Relaxed surfaces of Al13Fe9Ge2 (P2/m)

Miller indices refer to the conventional cell with roughly a = 9.0 Å, b = 3.0 Å, c = 11.2 Å, beta = 90.0°. A slab's termination, or an adsorbate's site, needn't be the most stable one. Unless it was free, the lattice is the bulk crystal's, which may come from another functional.

A (001) slab (26 Al, 18 Fe and 4 Ge atoms), relaxed in r2SCAN with the first 22 atoms held:
48
Lattice="5.9776 0 0 2.9888 8.9511 0 0 0 23.7679" pbc="T T F"
Al 1.495 4.418 9.707
Al 4.483 4.418 9.707
Al 4.483 7.51 9.739
Al 7.472 7.51 9.739
Al 2.989 0.056 11.349
Al 5.978 0.056 11.349
Ge 2.989 5.96 11.307
Ge 5.978 5.96 11.307
Al 2.988 2.933 11.359
Al 5.977 2.933 11.359
Fe 4.483 4.497 12.504
Fe 7.472 4.497 12.504
Fe 4.484 7.429 12.489
Fe 7.473 7.429 12.489
Fe 1.494 1.496 12.592
Fe 4.483 1.496 12.592
Al 2.989 2.986 13.999
Al 5.978 2.986 13.999
Al 2.989 5.961 14.007
Al 5.978 5.961 14.007
Al 2.988 8.949 14.003
Al 5.977 8.949 14.003
Al 1.494 1.484 7.062
Al 4.483 1.484 7.062
Al 4.483 4.485 7.089
Al 7.472 4.485 7.089
Al 4.483 7.456 7.11
Al 7.472 7.456 7.11
Fe 0 0 8.347
Fe 2.989 0 8.347
Fe 2.988 2.982 8.323
Fe 5.977 2.982 8.323
Fe 2.989 5.967 8.403
Fe 5.978 5.967 8.403
Al 1.494 1.499 9.666
Al 4.483 1.499 9.666
Fe 1.495 1.513 15.515
Fe 4.483 1.513 15.515
Fe 1.495 4.456 15.476
Fe 4.483 4.456 15.476
Fe 4.483 7.451 15.466
Fe 7.472 7.451 15.466
Ge 2.989 3.003 16.748
Ge 5.978 3.003 16.748
Al 2.989 5.975 16.66
Al 5.978 5.975 16.66
Al 2.989 8.919 16.666
Al 5.978 8.919 16.666
